Relaxed crystal structures

IrCu (R-3m), relaxed in r2SCAN:
{"group": "R-3m", "cell": {"a": 2.676, "c": 25.337}, "sites": [["Ir", "6c", 0, 0, 0.3767], ["Cu", "6c", 0, 0, 0.1278]]}

IrCu (P-3m1), no spin, relaxed in r2SCAN:
{"group": "P-3m1", "cell": {"a": 2.682, "c": 25.249}, "sites": [["Ir", "2d", "1/3", "2/3", 0.0443], ["Ir", "2c", 0, 0, 0.1326], ["Ir", "2d", "2/3", "1/3", 0.2204], ["Cu", "2d", "1/3", "2/3", 0.3048], ["Cu", "2c", 0, 0, 0.3827], ["Cu", "2d", "2/3", "1/3", 0.4609]]}

IrCu (P4/nmm), relaxed in r2SCAN:
{"group": "P4/nmm", "origin": 2, "cell": {"a": 2.711, "c": 21.018}, "sites": [["Ir", "2c", 0.25, 0.25, 0.0461], ["Ir", "2c", 0.25, 0.25, 0.8619], ["Ir", "2c", 0.25, 0.25, 0.2268], ["Cu", "2c", 0.25, 0.25, 0.6874], ["Cu", "2c", 0.25, 0.25, 0.3878], ["Cu", "2c", 0.25, 0.25, 0.5376]]}

IrCu (P-3m1), relaxed in r2SCAN:
{"group": "P-3m1", "cell": {"a": 2.683, "c": 37.844}, "sites": [["Ir", "1a", 0, 0, 0], ["Ir", "2d", "1/3", "2/3", 0.0591], ["Ir", "2d", "2/3", "1/3", 0.1182], ["Ir", "2c", 0, 0, 0.1771], ["Ir", "2d", "1/3", "2/3", 0.2356], ["Cu", "2d", "2/3", "1/3", 0.2919], ["Cu", "2c", 0, 0, 0.3439], ["Cu", "2d", "1/3", "2/3", 0.396], ["Cu", "2d", "2/3", "1/3", 0.448], ["Cu", "1b", 0, 0, 0.5]]}

IrCu (P-3m1), relaxed in r2SCAN:
{"group": "P-3m1", "cell": {"a": 2.683, "c": 50.483}, "sites": [["Ir", "2d", "1/3", "2/3", 0.0221], ["Ir", "2c", 0, 0, 0.0664], ["Ir", "2d", "2/3", "1/3", 0.1107], ["Ir", "2d", "1/3", "2/3", 0.155], ["Ir", "2c", 0, 0, 0.1991], ["Ir", "2d", "2/3", "1/3", 0.243], ["Cu", "2d", "1/3", "2/3", 0.2852], ["Cu", "2c", 0, 0, 0.3241], ["Cu", "2d", "2/3", "1/3", 0.3632], ["Cu", "2d", "1/3", "2/3", 0.4023], ["Cu", "2c", 0, 0, 0.4414], ["Cu", "2d", "2/3", "1/3", 0.4805]]}

IrCu (C2/m), relaxed in r2SCAN:
{"group": "C2/m", "cell": {"a": 8.954, "b": 2.717, "c": 21.379, "beta": 98.14}, "sites": [["Ir", "4i", 0.1451, 0, 0.0269], ["Ir", "4i", 0.4359, 0, 0.082], ["Ir", "4i", 0.727, 0, 0.1376], ["Ir", "4i", 0.0191, 0, 0.1915], ["Ir", "4i", 0.3119, 0, 0.2448], ["Cu", "4i", 0.6072, 0, 0.2961], ["Cu", "4i", 0.9173, 0, 0.3446], ["Cu", "4i", 0.2222, 0, 0.3866], ["Cu", "4i", 0.5368, 0, 0.4344], ["Cu", "4i", 0.8425, 0, 0.476]]}
